Relaxed point defects in SrTeO4 (Pbcn)

Each is one defect in a periodic cell, named by the atoms that it adds and removes. Nearby atoms may have rearranged, and its site needn't be the most stable one. Unless it was free, the lattice is the bulk crystal's, which may come from another functional.

O in place of one Sr atom (O65Sr15Te16, charge -3, atomic moments summing to 0.8 μB), loosely relaxed in r2SCAN+rVV10:
96
Lattice="11.1279 0 0 5.5639 0 -10.0229 0 13.1121 0" pbc="T T T"
O 7.377 0.428 -9.677
O 6.557 7.282 -9.736
O 7.406 10.738 -9.717
O 12.912 0.554 -9.638
O 12.163 7.041 -9.626
O 12.29 4.275 -9.407
O 6.836 4.578 -9.379
O 12.799 10.924 -9.433
Sr 13.889 8.758 -8.884
Te 8.478 12.019 -8.897
Sr 11.1 2.072 -8.823
Te 11.116 5.545 -8.785
Te 5.544 5.745 -8.832
Te 13.966 12.205 -8.772
Sr 8.372 8.68 -8.729
O 15.261 4.67 -8.407
O 9.764 10.744 -8.429
O 9.904 4.282 -8.205
O 15.163 10.896 -8.212
O 9.565 0.289 -7.964
O 10.06 7.009 -7.901
O 4.551 7.287 -7.913
O 14.943 0.521 -7.801
O 7.443 12.033 -7.331
O 12.172 5.916 -7.175
O 6.651 6.199 -7.227
O 12.822 12.466 -7.188
O 12.628 2.124 -6.87
O 12.296 8.698 -6.947
O 6.786 8.877 -6.823
O 5.7 3.658 -6.585
Te 8.315 0.868 -6.421
Sr 8.205 4.384 -6.381
Te 13.81 0.835 -6.256
Sr 14.083 4.257 -6.31
Te 11.13 7.413 -6.312
Te 5.593 7.574 -6.284
Sr 11.052 10.931 -6.284
Sr 5.573 11.02 -6.214
O 6.396 2.641 -6.048
O 9.491 2.219 -5.811
O 9.908 8.671 -5.715
O 4.38 8.809 -5.645
O 3.712 2.087 -5.404
O 10.106 5.924 -5.414
O 4.591 6.06 -5.412
O 3.737 12.467 -5.378
O 9.341 12.584 -5.406
O 12.708 0.376 -4.69
O 12.195 7.087 -4.713
O 6.653 7.192 -4.652
O 7.186 0.455 -4.609
O 12.398 4.356 -4.378
O 12.689 10.795 -4.377
O 7.112 10.863 -4.253
O 6.95 4.481 -4.211
Sr 11.097 2.145 -3.855
Te 11.172 5.61 -3.798
Te 5.641 5.687 -3.776
Sr 2.802 8.689 -3.773
Te 2.722 12.108 -3.765
Te 8.291 12.225 -3.777
Sr 5.527 2.16 -3.707
Sr 8.387 8.78 -3.691
O 4.411 4.413 -3.231
O 3.95 10.856 -3.163
O 9.568 10.971 -3.248
O 10.016 4.341 -3.13
O 10.103 7.091 -2.98
O 3.769 0.481 -2.925
O 9.368 0.565 -2.916
O 4.572 7.122 -2.885
O 12.231 6.066 -2.206
O 1.692 12.494 -2.172
O 6.645 6.025 -2.105
O 7.334 12.535 -2.086
O 1.616 2.126 -1.982
O 1.14 8.813 -2.001
O 7.106 2.169 -1.802
O 6.804 8.721 -1.749
Te 11.116 7.536 -1.358
Te 2.759 0.858 -1.273
Te 8.38 0.933 -1.252
Sr 2.725 4.304 -1.319
Sr 5.581 10.892 -1.256
Sr 11.11 10.975 -1.254
Sr 8.45 4.331 -1.156
Te 5.58 7.431 -1.229
O 9.848 8.796 -0.855
O 9.587 2.205 -0.754
O 3.965 2.17 -0.734
O 4.347 8.677 -0.671
O 10.099 6.118 -0.483
O 3.931 12.542 -0.493
O 4.515 5.938 -0.387
O 9.429 12.57 -0.366
